Relaxed surfaces of Co2GeSe (Pmc21)

Miller indices refer to the conventional cell with roughly a = 3.5 Å, b = 5.8 Å, c = 5.3 Å. A slab's termination, or an adsorbate's site, needn't be the most stable one. Unless it was free, the lattice is the bulk crystal's, which may come from another functional.

A (110) slab (48 Co, 24 Ge and 24 Se atoms, net moment 4.7 μB), relaxed in RPBE:
96
Lattice="5.3214 0 0 0 27.6948 0 0 0 22.2469" pbc="T T F"
Se 3.688 3.128 7.04
Ge 4.271 6.56 7.029
Se 3.688 10.052 7.04
Ge 4.271 13.484 7.029
Se 3.688 16.976 7.04
Ge 4.271 20.408 7.029
Se 3.688 23.899 7.04
Ge 4.271 27.332 7.029
Co 5.285 4.54 8.041
Co 5.285 11.463 8.041
Co 5.285 18.387 8.041
Co 5.285 25.311 8.041
Co 2.7 1.106 8.099
Co 2.7 8.03 8.099
Co 2.7 14.953 8.099
Co 2.7 21.877 8.099
Co 5.234 1.69 8.21
Co 2.719 5.094 8.201
Co 5.234 8.614 8.21
Co 2.719 12.018 8.201
Co 5.234 15.537 8.21
Co 2.719 18.941 8.201
Co 5.234 22.461 8.21
Co 2.719 25.865 8.201
Se 1.029 6.545 8.869
Se 1.029 13.469 8.869
Se 1.029 20.393 8.869
Se 1.029 27.316 8.869
Ge 1.588 3.129 9.05
Ge 1.588 10.052 9.05
Ge 1.588 16.976 9.05
Ge 1.588 23.9 9.05
Ge 4.165 4.743 10.07
Ge 4.165 11.667 10.07
Ge 4.165 18.59 10.07
Ge 4.165 25.514 10.07
Se 3.776 1.329 10.173
Se 3.776 8.252 10.173
Se 3.776 15.176 10.173
Se 3.776 22.1 10.173
Co 0.032 2.842 10.999
Co 0.032 9.765 10.999
Co 0.032 16.689 10.999
Co 0.032 23.613 10.999
Co 2.762 6.295 11.136
Co 0.101 6.719 11.111
Co 2.762 13.219 11.136
Co 0.101 13.642 11.111
Co 2.762 20.143 11.136
Co 0.101 20.566 11.111
Co 2.762 27.067 11.136
Co 0.101 27.49 11.111
Co 2.693 3.249 11.248
Co 2.693 10.172 11.248
Co 2.693 17.096 11.248
Co 2.693 24.02 11.248
Se 1.116 4.762 12.074
Se 1.116 11.686 12.074
Se 1.116 18.609 12.074
Se 1.116 25.533 12.074
Ge 1.504 1.347 12.177
Ge 1.504 8.271 12.177
Ge 1.504 15.195 12.177
Ge 1.504 22.118 12.177
Ge 4.249 2.962 13.197
Ge 4.249 9.885 13.197
Ge 4.249 16.809 13.197
Ge 4.249 23.733 13.197
Se 3.69 6.469 13.378
Se 3.69 13.392 13.378
Se 3.69 20.316 13.378
Se 3.69 27.24 13.378
Co 0.058 0.996 14.046
Co 2.573 4.401 14.037
Co 0.058 7.92 14.046
Co 2.573 11.324 14.037
Co 0.058 14.844 14.046
Co 2.573 18.248 14.037
Co 0.058 21.767 14.046
Co 2.573 25.172 14.037
Co 0.039 4.985 14.148
Co 0.039 11.908 14.148
Co 0.039 18.832 14.148
Co 0.039 25.756 14.148
Co 2.625 1.551 14.206
Co 2.625 8.474 14.206
Co 2.625 15.398 14.206
Co 2.625 22.322 14.206
Se 1.027 2.962 15.207
Ge 1.61 6.454 15.218
Se 1.027 9.886 15.207
Ge 1.61 13.377 15.218
Se 1.027 16.809 15.207
Ge 1.61 20.301 15.218
Se 1.027 23.733 15.207
Ge 1.61 27.225 15.218

A (110) slab with H added as an adsorbate (48 Co, 24 Ge, 1 H and 24 Se atoms, net moment 4.6 μB), relaxed in RPBE with the first 56 atoms held:
97
Lattice="5.3214 0 0 0 27.6948 0 0 0 22.2469" pbc="T T F"
Se 3.688 3.128 5.79
Ge 4.271 6.56 5.779
Se 3.688 10.052 5.79
Ge 4.271 13.484 5.779
Se 3.688 16.976 5.79
Ge 4.271 20.408 5.779
Se 3.688 23.899 5.79
Ge 4.271 27.332 5.779
Co 2.7 1.106 6.849
Co 5.285 4.54 6.791
Co 2.7 8.03 6.849
Co 5.285 11.463 6.791
Co 2.7 14.953 6.849
Co 5.285 18.387 6.791
Co 2.7 21.877 6.849
Co 5.285 25.311 6.791
Co 5.234 1.69 6.96
Co 2.719 5.094 6.951
Co 5.234 8.614 6.96
Co 2.719 12.018 6.951
Co 5.234 15.537 6.96
Co 2.719 18.941 6.951
Co 5.234 22.461 6.96
Co 2.719 25.865 6.951
Se 1.029 6.545 7.619
Se 1.029 13.469 7.619
Se 1.029 20.393 7.619
Se 1.029 27.316 7.619
Ge 1.588 3.129 7.8
Ge 1.588 10.052 7.8
Ge 1.588 16.976 7.8
Ge 1.588 23.9 7.8
Ge 4.165 4.743 8.82
Ge 4.165 11.667 8.82
Ge 4.165 18.59 8.82
Ge 4.165 25.514 8.82
Se 3.776 1.329 8.923
Se 3.776 8.252 8.923
Se 3.776 15.176 8.923
Se 3.776 22.1 8.923
Co 0.032 2.842 9.749
Co 0.032 9.765 9.749
Co 0.032 16.689 9.749
Co 0.032 23.613 9.749
Co 2.762 6.295 9.886
Co 0.101 6.719 9.861
Co 2.762 13.219 9.886
Co 0.101 13.642 9.861
Co 2.762 20.143 9.886
Co 0.101 20.566 9.861
Co 2.762 27.067 9.886
Co 0.101 27.49 9.861
Co 2.693 3.249 9.998
Co 2.693 10.172 9.998
Co 2.693 17.096 9.998
Co 2.693 24.02 9.998
Se 1.117 11.686 10.825
Se 1.116 18.609 10.824
Se 1.119 25.532 10.827
Ge 1.502 1.347 10.932
Se 1.113 4.754 10.867
Ge 1.506 8.27 10.924
Ge 1.505 15.196 10.925
Ge 1.506 22.118 10.925
Ge 4.25 2.939 11.916
Ge 4.246 9.895 11.95
Ge 4.252 16.811 11.947
Ge 4.254 23.73 11.946
Se 3.717 6.486 12.087
Se 3.69 13.396 12.127
Se 3.691 20.316 12.126
Se 3.7 27.233 12.131
Co 0.069 0.997 12.81
Co 0.051 7.94 12.786
Co 2.573 11.332 12.787
Co 0.059 14.844 12.794
Co 2.576 18.249 12.785
Co 0.061 21.765 12.794
Co 2.579 25.167 12.787
Co 2.669 4.441 12.913
Co 0.041 11.915 12.897
Co 0.041 18.835 12.898
Co 0.044 25.753 12.903
Co 2.639 1.541 12.953
Co 0.008 4.901 13.01
Co 2.62 8.467 12.959
Co 2.626 15.402 12.955
Co 2.628 22.321 12.955
H 3.957 4.549 13.946
Ge 1.585 6.463 13.938
Se 1.066 2.919 14.004
Se 1.031 9.9 13.963
Ge 1.61 13.383 13.971
Se 1.028 16.811 13.956
Ge 1.613 20.302 13.969
Se 1.031 23.728 13.959
Ge 1.621 27.213 13.973
